Relaxed surfaces of ScZr6N14Li13Mg (P3)

Miller indices refer to the conventional cell with roughly a = 8.7 Å, c = 5.4 Å. A slab's termination, or an adsorbate's site, needn't be the most stable one. Unless it was free, the lattice is the bulk crystal's, which may come from another functional.

A (0001) slab (26 Li, 2 Mg, 28 N, 2 Sc and 12 Zr atoms), relaxed in r2SCAN with the first 28 atoms held:
70
Lattice="8.6896 0 0 -4.3448 7.5254 0 0 0 24.6823" pbc="T T F"
N 3.705 0.725 10.832
N 0.623 1.814 10.846
N 6.209 2.846 10.832
N 3.12 3.954 10.832
N -3.085 6.079 10.846
N 2.462 7.158 10.846
N 0 5.017 10.903
Li 1.819 0.4 11.721
Li 7.433 1.376 11.721
Li 4.345 2.508 11.694
Li 1.347 3.466 11.689
Li -2.017 4.626 11.689
Li 3.782 5.75 11.721
Li 0.67 6.959 11.689
Li 3.703 0.7 12.993
Li 0.566 1.782 13.026
Li 6.232 2.857 12.993
Li 3.1 3.969 12.993
Mg 0 5.017 12.962
Li -3.084 6.145 13.026
Li 2.519 7.124 13.026
N 1.221 3.583 13.85
N -1.853 4.677 13.85
N 0.632 6.791 13.85
N 1.886 0.371 13.884
N 7.425 1.448 13.884
N 4.345 2.508 13.855
N 3.723 5.707 13.884
Li 3.727 0.689 7.542
Li 6.229 2.884 7.542
Li 3.078 3.953 7.542
Mg 0 5.017 7.536
Li 0.581 1.756 7.577
Li -3.114 6.144 7.577
Li 2.533 7.151 7.577
N 1.889 0.367 8.436
N 7.428 1.452 8.436
N 4.345 2.508 8.407
N 1.211 3.583 8.368
N -1.848 4.685 8.368
N 3.718 5.707 8.436
N 0.637 6.783 8.368
Sc 0 0 9.644
Zr 5.621 1.097 9.585
Zr 2.484 2.109 9.585
Zr 4.93 4.32 9.585
Zr -0.619 3.156 9.727
Zr 1.922 5.411 9.727
Zr -1.302 6.484 9.727
Sc 0 0 15.08
Zr 5.612 1.077 15.062
Zr 2.471 2.126 15.062
Zr 4.951 4.322 15.062
Zr -0.62 3.176 15.185
Zr 1.904 5.401 15.185
Zr -1.284 6.474 15.185
N 3.704 0.724 16.292
N 0.627 1.82 16.308
N 6.211 2.846 16.292
N 3.12 3.956 16.292
N 0 5.017 16.325
N -3.082 6.072 16.308
N 2.455 7.158 16.308
Li 4.345 2.508 17.138
Li 1.806 0.387 17.169
Li 7.452 1.371 17.169
Li 1.27 3.575 17.192
Li -1.884 4.638 17.192
Li 3.776 5.768 17.169
Li 0.614 6.838 17.192
